Relaxed point defects in Na2GeO3 (Cmc21)

Each is one defect in a periodic cell, named by the atoms that it adds and removes. Nearby atoms may have rearranged, and its site needn't be the most stable one. Unless it was free, the lattice is the bulk crystal's, which may come from another functional.

One interstitial He atom (Ge4HeNa8O12), relaxed in r2SCAN with the lattice free:
25
Lattice="0.0084 -6.2427 -0.0077 5.4324 9.3506 -4.8628 10.9078 -0.0148 0.0194" pbc="T T T"
Na 14.568 5.257 -4.847
Na 12.741 8.371 -4.847
Ge 10.943 5.217 -4.676
Ge 5.458 8.364 -4.684
He 8.68 6.335 -3.786
O 10.927 -0.627 -2.897
O 5.49 2.486 -2.9
O 3.99 -1.256 -2.545
O 6.967 -1.24 -2.543
O 9.475 1.931 -2.493
O 12.448 1.86 -2.523
Na 3.665 1.025 -2.448
Na 7.3 1.061 -2.398
Na 12.755 4.148 -2.424
Na 9.101 4.165 -2.405
Ge 10.944 1.06 -2.234
Ge 5.474 4.171 -2.242
O 5.485 -2.445 -0.462
O 10.935 0.684 -0.447
O 4.044 -4.986 -0.139
O 7.013 -4.937 -0.088
O 1.506 -1.81 -0.14
O 9.435 -1.813 -0.082
Na 1.854 -4.126 -0.041
Na 3.658 -0.975 -0.001
